Relaxed structures from a DFT study of the Σ31 (651)[-111] symmetric tilt grain boundary in diamond-cubic Si

They can include metastable forms and reference structures, such as a clean host or a free molecule. Learned potentials proposed many of the starting structures, and made any amorphous part.

One form of the boundary (Si176), relaxed in r2SCAN:
176
Lattice="9.4297 0 0 -3.1432 12.3749 0 0 0 30.4556" pbc="T T T"
Si -1.942 8.93 0.285
Si 5.131 8.923 0.32
Si 4.335 11.129 0.544
Si 1.98 11.153 0.591
Si 1.977 0.986 0.818
Si 4.328 1.002 0.798
Si 1.199 3.211 1.045
Si 8.272 3.222 1.093
Si 5.139 5.386 1.583
Si 7.501 5.397 1.586
Si 1.996 7.574 1.881
Si 4.352 7.55 2.066
Si 1.196 9.746 2.327
Si -1.163 9.713 2.373
Si -1.962 11.918 2.532
Si 5.112 11.916 2.593
Si 7.462 1.752 2.728
Si 5.112 1.821 2.856
Si 1.994 4.026 3.103
Si 4.334 4.023 3.319
Si 1.241 6.216 3.63
Si -1.122 6.203 3.681
Si 5.13 8.344 4.188
Si -1.934 8.355 4.195
Si 1.964 10.55 4.415
Si 4.328 10.54 4.366
Si 4.316 0.391 4.542
Si 1.968 0.333 4.573
Si 1.183 2.546 4.701
Si 8.252 2.571 4.723
Si 7.429 4.714 5.26
Si 5.113 4.886 5.437
Si 2.013 7.069 5.733
Si 4.376 7.069 6.074
Si 1.197 9.224 6.258
Si 7.489 1.174 6.406
Si -1.164 9.112 6.358
Si -1.935 11.357 6.387
Si 5.144 11.367 6.395
Si 5.162 1.246 6.528
Si 2.139 3.389 6.616
Si 4.411 3.393 7.08
Si 1.18 5.424 7.122
Si -1.071 4.684 7.379
Si 8.34 2.427 8.124
Si 2.033 0.018 8.313
Si 4.372 0.002 8.318
Si 1.19 2.156 8.282
Si 1.998 10.17 8.321
Si 4.35 10.258 8.328
Si 5.095 7.998 8.358
Si -1.954 8.135 8.506
Si -1.225 6.001 9.263
Si 1.107 5.744 9.416
Si 4.253 3.543 9.499
Si 1.926 3.598 9.913
Si 5.08 1.407 10.046
Si 7.431 1.485 10.048
Si 5.086 11.616 10.164
Si -1.99 11.581 10.297
Si -1.211 9.385 10.413
Si 1.166 9.388 10.415
Si 4.371 7.225 10.604
Si 2.036 7.256 10.886
Si 5.065 5.024 11.15
Si 7.394 5.046 11.262
Si 8.223 2.867 11.75
Si 1.137 2.777 11.895
Si 1.937 0.582 12.05
Si 4.29 0.593 12.071
Si 1.941 10.759 12.211
Si 4.301 10.791 12.221
Si 5.108 8.58 12.435
Si -1.967 8.582 12.508
Si -1.188 6.417 12.969
Si 1.183 6.424 12.962
Si 4.292 4.219 13.281
Si 1.95 4.256 13.49
Si 5.08 2.033 13.751
Si 7.431 2.039 13.79
Si 5.082 12.189 13.984
Si -1.993 12.16 14.083
Si -1.191 9.954 14.268
Si 1.166 9.97 14.296
Si 4.301 7.78 14.539
Si 1.943 7.789 14.711
Si 5.089 5.606 15.01
Si 7.45 5.617 15.056
Si 8.228 3.444 15.513
Si 1.156 3.452 15.548
Si 1.951 1.246 15.772
Si 4.306 1.222 15.819
Si 1.958 11.373 16.025
Si 4.31 11.388 16.046
Si -1.986 9.153 16.321
Si 5.087 9.164 16.273
Si -1.214 6.978 16.814
Si 1.148 6.988 16.811
Si 4.291 4.801 17.108
Si 1.935 4.825 17.294
Si 5.09 2.629 17.555
Si 7.449 2.662 17.601
Si 1.174 0.458 17.821
Si 8.249 0.457 17.76
Si -1.175 10.623 17.955
Si 1.175 10.554 18.084
Si 4.292 8.349 18.331
Si 1.952 8.351 18.547
Si 5.045 6.159 18.858
Si 7.409 6.172 18.909
Si 1.157 4.031 19.416
Si 8.22 4.02 19.423
Si 1.958 1.835 19.594
Si 4.322 1.825 19.643
Si 1.97 11.983 19.77
Si 4.319 12.042 19.801
Si 5.104 9.829 19.929
Si -1.966 9.804 19.951
Si -1.143 7.661 20.488
Si 1.174 7.489 20.665
Si 4.274 5.306 20.961
Si 1.911 5.306 21.301
Si 5.089 3.151 21.486
Si 1.142 1.008 21.623
Si 8.221 1.018 21.615
Si 7.45 3.263 21.586
Si -1.202 11.2 21.634
Si 4.147 8.986 21.844
Si 1.125 11.129 21.756
Si 5.106 6.951 22.349
Si 1.875 8.982 22.308
Si 7.358 7.691 22.606
Si -2.053 9.947 23.352
Si 4.288 2.205 23.548
Si 5.096 10.219 23.51
Si 1.915 12.373 23.545
Si 4.253 12.357 23.541
Si 1.936 2.117 23.556
Si 1.191 4.377 23.585
Si 8.24 4.24 23.733
Si 7.512 6.374 24.491
Si 5.179 6.631 24.644
Si 2.034 8.832 24.727
Si 4.36 8.777 25.141
Si -1.144 10.89 25.275
Si 1.206 10.968 25.274
Si 1.201 0.759 25.391
Si 8.276 0.794 25.525
Si 5.12 2.987 25.642
Si 7.498 2.99 25.641
Si 1.916 5.15 25.832
Si 4.251 5.119 26.113
Si 1.221 7.351 26.378
Si -1.108 7.329 26.49
Si -1.936 9.508 26.978
Si 5.149 9.598 27.123
Si 1.997 11.782 27.299
Si 4.349 11.793 27.278
Si 1.986 1.584 27.449
Si 4.346 1.616 27.439
Si 1.178 3.795 27.663
Si 8.254 3.793 27.736
Si 5.103 5.95 28.189
Si 7.474 5.958 28.197
Si 1.995 8.156 28.509
Si 4.337 8.119 28.718
Si -1.145 10.336 29.018
Si 1.206 10.342 28.979
Si 1.205 0.186 29.212
Si 8.28 0.215 29.311
Si 5.12 2.405 29.524
Si 7.478 2.42 29.496
Si 1.986 4.595 29.767
Si 4.343 4.586 29.939
Si 1.197 6.769 30.237
Si -1.164 6.758 30.284

One form of the boundary (Si176), relaxed in r2SCAN:
176
Lattice="9.4297 0 0 -3.1432 12.3749 0 0 0 30.3513" pbc="T T T"
Si 2.846 0.398 0.158
Si 0.481 0.383 0.254
Si -0.291 2.566 0.649
Si 6.792 2.564 0.716
Si 3.615 4.772 0.887
Si 5.97 4.779 0.924
Si 2.812 6.976 1.042
Si 0.461 7.009 1.157
Si -0.315 9.236 1.372
Si 6.766 9.239 1.449
Si 3.655 11.372 2.042
Si 6.02 11.406 2.04
Si 3.695 1.238 2.192
Si 6.035 1.184 2.493
Si 2.832 3.374 2.628
Si 0.468 3.368 2.722
Si -0.345 5.562 2.855
Si 6.732 5.581 2.99
Si 3.588 7.768 3.072
Si 5.937 7.835 3.124
Si 0.456 10.073 3.408
Si 2.773 9.877 3.685
Si -0.176 12.331 3.959
Si -2.541 12.328 4.09
Si -0.284 2.071 4.591
Si 6.795 1.909 4.688
Si 3.608 4.161 4.702
Si 2.823 6.332 4.74
Si 5.965 4.151 4.764
Si 0.486 6.356 4.858
Si -0.363 8.524 4.925
Si 6.787 8.743 5.094
Si -2.565 10.973 5.983
Si 3.708 0.893 6.078
Si 2.815 9.564 6.095
Si 2.796 3.019 6.614
Si 3.587 7.422 6.609
Si 0.432 2.911 6.737
Si -0.353 5.151 6.717
Si 6.724 5.179 6.726
Si 5.914 7.359 6.718
Si 0.565 9.568 6.718
Si 5.982 0.86 6.808
Si -0.512 11.576 7.147
Si 3.427 11.059 7.71
Si 5.711 10.814 7.972
Si 2.714 6.424 8.529
Si -0.439 8.522 8.51
Si 6.625 8.675 8.458
Si 3.517 4.187 8.606
Si 0.368 6.353 8.591
Si 5.869 4.267 8.716
Si 6.609 2.051 8.829
Si -0.432 2.04 8.879
Si -0.603 11.981 9.498
Si -2.909 12.246 9.586
Si 2.634 10.079 9.802
Si 3.452 7.86 10.233
Si 0.309 9.941 10.16
Si 5.798 7.796 10.409
Si 6.608 5.591 10.531
Si -0.467 5.553 10.605
Si 0.312 3.351 10.734
Si 2.681 3.366 10.684
Si 5.825 1.206 10.97
Si 3.462 1.167 11.054
Si 3.421 11.415 11.55
Si 5.758 11.412 11.647
Si 6.589 9.231 12.068
Si -0.489 9.151 12.173
Si 0.312 6.951 12.342
Si 2.661 7 12.277
Si 3.45 4.763 12.46
Si 5.805 4.767 12.557
Si -0.484 2.561 12.825
Si 6.577 2.559 12.772
Si 2.672 0.402 13.241
Si 0.31 0.412 13.339
Si 2.645 10.592 13.624
Si 0.3 10.614 13.812
Si 3.444 8.405 14.002
Si 5.795 8.4 14.101
Si 6.601 6.181 14.289
Si -0.475 6.156 14.385
Si 2.667 3.963 14.54
Si 0.311 3.942 14.569
Si 5.783 1.759 14.853
Si 3.425 1.779 15.029
Si 3.44 11.977 15.333
Si 5.806 11.992 15.429
Si 6.578 9.809 15.825
Si -0.505 9.811 15.891
Si 0.317 7.596 16.1
Si 2.671 7.603 16.063
Si 3.474 5.399 16.218
Si 5.825 5.366 16.333
Si 6.601 3.139 16.547
Si -0.479 3.136 16.625
Si 0.267 0.969 17.216
Si 2.632 1.003 17.218
Si 2.591 11.137 17.368
Si 0.252 11.191 17.669
Si 3.455 9.001 17.804
Si 5.818 9.007 17.897
Si 6.631 6.813 18.03
Si 2.699 4.607 18.247
Si -0.445 6.794 18.166
Si 0.349 4.539 18.3
Si 5.83 2.302 18.583
Si 3.513 2.498 18.861
Si 6.462 0.044 19.135
Si 8.828 0.047 19.265
Si 6.57 10.304 19.767
Si 3.464 6.043 19.915
Si 0.321 8.224 19.939
Si 2.679 8.214 19.877
Si -0.509 10.466 19.863
Si 5.8 6.019 20.034
Si 6.65 3.851 20.101
Si -0.501 3.631 20.27
Si 8.851 1.402 21.159
Si 3.471 2.81 21.27
Si 2.579 11.482 21.254
Si 2.7 4.953 21.785
Si 3.49 9.356 21.789
Si 5.721 2.807 21.894
Si 0.373 5.016 21.894
Si -0.438 7.196 21.902
Si 6.639 7.224 21.892
Si 5.855 9.464 21.912
Si 0.304 11.514 21.984
Si 6.798 0.799 22.322
Si 2.859 1.316 22.885
Si 0.575 1.561 23.148
Si -0.339 3.7 23.633
Si 6.726 3.853 23.685
Si 3.572 5.951 23.705
Si 5.918 6.021 23.766
Si 2.769 8.188 23.782
Si 0.417 8.108 23.891
Si -0.323 10.324 24.005
Si 6.718 10.335 24.055
Si 6.889 0.394 24.674
Si 9.195 0.129 24.762
Si 3.652 2.296 24.978
Si 5.978 2.434 25.336
Si 2.834 4.515 25.409
Si 0.488 4.579 25.584
Si -0.322 6.784 25.706
Si 6.754 6.822 25.78
Si 3.605 9.009 25.859
Si 5.974 9.024 25.91
Si 0.462 11.169 26.146
Si 2.825 11.208 26.23
Si 2.865 0.96 26.725
Si 0.529 0.963 26.822
Si -0.302 3.144 27.244
Si 6.776 3.224 27.349
Si 3.626 5.375 27.453
Si 5.974 5.424 27.518
Si 2.837 7.612 27.635
Si 0.481 7.608 27.733
Si -0.291 9.816 27.947
Si 6.77 9.814 28.001
Si 3.614 11.973 28.417
Si 5.977 11.963 28.514
Si 3.641 1.783 28.8
Si 5.987 1.761 28.988
Si 2.842 3.97 29.177
Si 0.492 3.975 29.276
Si -0.314 6.194 29.465
Si 6.761 6.219 29.561
Si 3.619 8.411 29.715
Si 5.975 8.433 29.745
Si 0.503 10.616 30.029
Si 2.861 10.596 30.205

The cleaved cell (Si176), relaxed in r2SCAN:
176
Lattice="9.4297 0 0 -3.1432 12.3749 0 0 0 43.4556" pbc="T T F"
Si 5.536 1.235 6.923
Si -1.723 11.093 6.937
Si 1.347 8.596 7.304
Si 3.326 4.364 7.748
Si 7.437 4.751 7.697
Si 5.426 3.449 7.806
Si 5.603 11.303 7.78
Si -0.64 2.957 7.912
Si -0.873 9.073 7.876
Si 7.638 1.009 7.977
Si 1.629 2.647 8.286
Si 2.707 6.668 8.256
Si 2.06 0.274 8.631
Si 4.402 0.116 8.692
Si 1.891 10.216 8.985
Si 4.229 10.062 9.134
Si 4.722 7.782 9.34
Si 7.186 7.874 9.305
Si -1.21 5.813 9.678
Si 1.192 5.86 9.922
Si 4.294 3.599 10.138
Si 7.391 1.308 10.4
Si 1.937 3.677 10.361
Si 5.041 1.372 10.556
Si -1.954 11.737 10.709
Si 5.103 11.543 10.83
Si -1.292 9.454 10.951
Si 1.102 9.438 11.084
Si 4.22 7.181 11.538
Si 1.867 7.27 11.636
Si 5.105 5.014 11.829
Si 7.466 4.994 11.777
Si 8.193 2.772 12.127
Si 1.104 2.771 12.327
Si 1.929 0.594 12.583
Si 4.278 0.616 12.633
Si 1.916 10.784 12.854
Si 4.287 10.759 12.891
Si -2.001 8.62 13.098
Si 5.075 8.576 13.203
Si -1.244 6.412 13.531
Si 1.096 6.413 13.661
Si 4.283 4.186 13.904
Si 1.916 4.229 13.992
Si 5.074 2.012 14.337
Si 7.425 2.014 14.256
Si -2.004 12.169 14.634
Si 5.07 12.19 14.596
Si -1.21 9.964 14.869
Si 1.147 9.979 14.929
Si 4.267 7.765 15.254
Si 1.909 7.795 15.365
Si 5.043 5.58 15.645
Si 7.399 5.613 15.625
Si 8.207 3.432 16.011
Si 1.138 3.433 16.076
Si 1.94 1.236 16.341
Si 4.299 1.207 16.41
Si 1.943 11.367 16.654
Si 4.296 11.387 16.661
Si -2.008 9.15 16.922
Si 5.066 9.167 16.936
Si -1.249 6.965 17.396
Si 1.113 6.98 17.439
Si 4.256 4.777 17.729
Si 1.898 4.803 17.858
Si 5.076 2.614 18.148
Si 7.437 2.658 18.137
Si 1.166 0.451 18.4
Si 8.238 0.46 18.358
Si -1.19 10.616 18.555
Si 1.158 10.541 18.703
Si 4.267 8.341 18.974
Si 1.925 8.339 19.173
Si 5.015 6.144 19.47
Si 7.381 6.16 19.497
Si 1.131 4.015 19.993
Si 8.195 4.006 19.99
Si 1.946 1.825 20.181
Si 4.313 1.814 20.242
Si 1.957 11.976 20.377
Si 4.307 12.043 20.401
Si -1.983 9.792 20.548
Si 5.086 9.829 20.55
Si -1.169 7.646 21.083
Si 1.147 7.472 21.279
Si 4.249 5.291 21.57
Si 1.883 5.287 21.897
Si 5.073 3.14 22.09
Si 1.134 0.999 22.216
Si 8.213 1.014 22.215
Si 7.435 3.255 22.176
Si -1.216 11.19 22.226
Si 1.111 11.12 22.357
Si 4.128 8.98 22.456
Si 1.854 8.973 22.912
Si 5.082 6.941 22.954
Si 7.335 7.676 23.205
Si -2.07 9.935 23.941
Si 5.081 10.212 24.117
Si 1.906 12.366 24.139
Si 4.245 12.35 24.142
Si 1.925 2.102 24.157
Si 4.279 2.194 24.159
Si 1.168 4.356 24.197
Si 8.215 4.229 24.343
Si 7.484 6.362 25.096
Si 5.151 6.619 25.249
Si 2.011 8.822 25.325
Si 4.34 8.767 25.741
Si -1.16 10.881 25.859
Si 1.192 10.961 25.861
Si 1.193 0.748 25.999
Si 8.267 0.792 26.126
Si 5.103 2.976 26.261
Si 7.482 2.981 26.265
Si 1.887 5.127 26.459
Si 4.224 5.105 26.72
Si 1.191 7.333 26.963
Si -1.14 7.317 27.098
Si -1.952 9.508 27.563
Si 5.134 9.598 27.712
Si 1.984 11.78 27.877
Si 4.337 11.791 27.874
Si 1.975 1.574 28.064
Si 4.337 1.609 28.069
Si 1.151 3.769 28.312
Si 8.227 3.777 28.377
Si 5.061 5.936 28.796
Si 7.435 5.941 28.808
Si 1.967 8.136 29.077
Si 4.307 8.113 29.291
Si 1.192 10.327 29.532
Si -1.161 10.346 29.595
Si 1.203 0.198 29.843
Si 8.279 0.228 29.898
Si 5.112 2.411 30.163
Si 7.47 2.42 30.17
Si 1.934 4.553 30.444
Si 4.298 4.581 30.56
Si 1.157 6.74 30.792
Si -1.206 6.747 30.889
Si -1.961 8.938 31.294
Si 5.113 8.908 31.338
Si 4.343 11.137 31.575
Si 1.99 11.166 31.571
Si 1.96 1.002 31.932
Si 4.309 0.978 31.87
Si 1.15 3.211 32.279
Si 8.206 3.198 32.28
Si 5.095 5.308 32.673
Si 7.453 5.394 32.677
Si 1.968 7.539 32.855
Si 4.327 7.536 33.096
Si 1.163 9.716 33.193
Si -1.184 9.704 33.363
Si 5.167 12.024 33.611
Si -1.898 11.929 33.657
Si 5.052 1.643 34.024
Si 7.406 1.759 33.994
Si 4.336 3.896 34.432
Si 1.998 4.13 34.365
Si 1.178 6.347 34.712
Si -1.167 6.42 34.709
Si 4.18 10.397 34.881
Si 5.449 8.506 35.107
Si 0.839 12.307 35.301
Si 0.936 2.381 35.443
Si -1.672 8.612 35.377
Si 1.944 10.123 35.415
Si 7.155 4.729 35.8
Si 1.735 0.184 35.926
Si 4.026 6.973 36.027
Si 8.134 2.603 36.052
Si 4.939 4.819 36.533
Si 1.895 7.81 36.484

The cleaved cell (Si176), relaxed in r2SCAN with forces of up to 0.13 eV/Å left:
176
Lattice="9.4297 0 0 -3.1432 12.3749 0 0 0 43.4556" pbc="T T F"
Si 4.209 0.204 6.289
Si 0.283 2.084 6.511
Si 4.298 10.387 6.668
Si -1.998 8.139 6.934
Si 1.937 0.542 7.035
Si 2.042 10.708 7.271
Si 1.086 5.838 7.396
Si 5.214 8.46 7.614
Si 1.686 3.538 7.828
Si 5.317 1.432 7.997
Si -1.111 6.236 7.965
Si 7.799 1.476 8.116
Si 3.993 3.357 8.219
Si 5.097 11.585 8.556
Si -2.003 11.511 8.653
Si -1.228 9.324 8.845
Si 1.104 9.353 8.882
Si 4.196 7.142 9.208
Si 1.857 7.158 9.197
Si 7.348 4.91 9.599
Si 4.984 4.961 9.611
Si 8.27 2.792 10.008
Si 1.201 2.821 10.059
Si 4.413 0.685 10.194
Si 2.023 0.627 10.294
Si 1.956 10.809 10.583
Si 4.308 10.796 10.61
Si -2.007 8.57 10.921
Si 5.062 8.579 10.918
Si -1.253 6.376 11.317
Si 1.112 6.4 11.31
Si 4.281 4.189 11.737
Si 1.935 4.241 11.766
Si 5.113 2.004 12.035
Si 7.468 2.01 12.081
Si 5.126 12.186 12.341
Si -1.933 12.192 12.367
Si -1.196 9.966 12.638
Si 1.158 9.995 12.659
Si 1.91 7.789 13.046
Si 4.269 7.77 12.984
Si 5.077 5.601 13.428
Si 7.43 5.591 13.422
Si 1.153 3.43 13.841
Si 8.228 3.42 13.828
Si 1.977 1.241 14.095
Si 4.335 1.204 14.126
Si 1.981 11.369 14.388
Si 4.339 11.391 14.407
Si -1.984 9.162 14.69
Si 5.088 9.168 14.675
Si -1.219 6.977 15.161
Si 1.139 6.989 15.156
Si 4.282 4.781 15.495
Si 1.924 4.814 15.605
Si 5.101 2.609 15.885
Si 7.46 2.649 15.932
Si 8.267 0.453 16.119
Si 1.196 0.456 16.155
Si -1.162 10.621 16.319
Si 1.19 10.545 16.443
Si 4.295 8.339 16.717
Si 1.953 8.34 16.902
Si 5.044 6.146 17.232
Si 7.409 6.163 17.257
Si 1.159 4.022 17.743
Si 8.224 4.011 17.761
Si 1.972 1.83 17.934
Si 4.337 1.811 17.983
Si 1.986 11.973 18.127
Si 4.336 12.036 18.159
Si -1.954 9.797 18.309
Si 5.115 9.824 18.3
Si -1.139 7.651 18.838
Si 1.177 7.476 19.018
Si 4.278 5.291 19.327
Si 1.912 5.292 19.644
Si 5.1 3.137 19.836
Si 7.462 3.256 19.935
Si 1.161 1.004 19.971
Si 8.24 1.013 19.971
Si -1.187 11.195 19.987
Si 1.14 11.118 20.112
Si 4.156 8.975 20.207
Si 5.114 6.939 20.71
Si 1.882 8.969 20.662
Si 7.366 7.68 20.959
Si -2.04 9.938 21.7
Si 1.952 2.107 21.911
Si 4.305 2.192 21.907
Si 1.198 4.364 21.941
Si 5.11 10.213 21.865
Si 1.934 12.363 21.899
Si 4.273 12.351 21.898
Si 8.245 4.229 22.09
Si 7.518 6.361 22.845
Si 5.186 6.618 23.004
Si 2.04 8.82 23.082
Si 4.369 8.765 23.487
Si -1.132 10.885 23.619
Si 1.22 10.958 23.625
Si 1.218 0.753 23.755
Si 8.293 0.791 23.883
Si 5.131 2.976 24.009
Si 7.509 2.984 24.006
Si 1.918 5.135 24.199
Si 4.255 5.105 24.473
Si 1.224 7.337 24.731
Si -1.105 7.318 24.841
Si -1.924 9.5 25.313
Si 5.162 9.597 25.457
Si 2.011 11.776 25.647
Si 4.365 11.788 25.632
Si 2 1.58 25.82
Si 4.361 1.607 25.817
Si 1.181 3.784 26.044
Si 8.256 3.786 26.109
Si 5.103 5.938 26.547
Si 7.475 5.953 26.553
Si 1.995 8.143 26.859
Si 4.337 8.113 27.036
Si -1.131 10.337 27.345
Si 1.222 10.334 27.321
Si 1.219 0.177 27.583
Si 8.297 0.214 27.663
Si 5.131 2.394 27.914
Si 7.492 2.41 27.877
Si 1.975 4.576 28.163
Si 4.333 4.572 28.298
Si -1.171 6.759 28.639
Si 1.189 6.76 28.594
Si -1.938 8.947 29.058
Si 5.133 8.946 29.068
Si 2.015 11.155 29.378
Si 4.374 11.15 29.37
Si 4.337 0.98 29.647
Si 1.987 0.974 29.659
Si 1.207 3.184 29.917
Si 8.277 3.198 29.94
Si 5.123 5.376 30.388
Si 7.478 5.369 30.368
Si 1.963 7.558 30.702
Si 4.323 7.556 30.772
Si -1.156 9.748 31.13
Si 1.201 9.756 31.097
Si 5.151 11.927 31.445
Si -1.909 11.96 31.447
Si 7.472 1.746 31.606
Si 5.135 1.794 31.718
Si 2.011 3.969 31.995
Si 4.361 3.998 32.14
Si 1.16 6.12 32.386
Si -1.204 6.15 32.464
Si 5.175 8.387 32.832
Si -1.89 8.354 32.883
Si 2.042 10.6 33.168
Si 4.394 10.574 33.246
Si 4.436 0.421 33.536
Si 2.071 0.472 33.517
Si 8.254 2.585 33.606
Si 1.168 2.629 33.707
Si 7.46 4.727 34.175
Si 4.172 6.801 34.183
Si 5.075 4.625 34.385
Si 0.851 9.026 34.362
Si 1.865 6.925 34.529
Si -2.149 11.154 34.684
Si -1.321 9.002 35.121
Si 5.424 1.721 35.237
Si 5.115 11.443 35.31
Si 7.755 1.375 35.55
Si 1.648 3.369 35.861
Si -0.614 4.652 36.096
Si 4.113 3.374 36.202
Si 1.37 5.684 36.472
Si -0.319 2.598 37.167
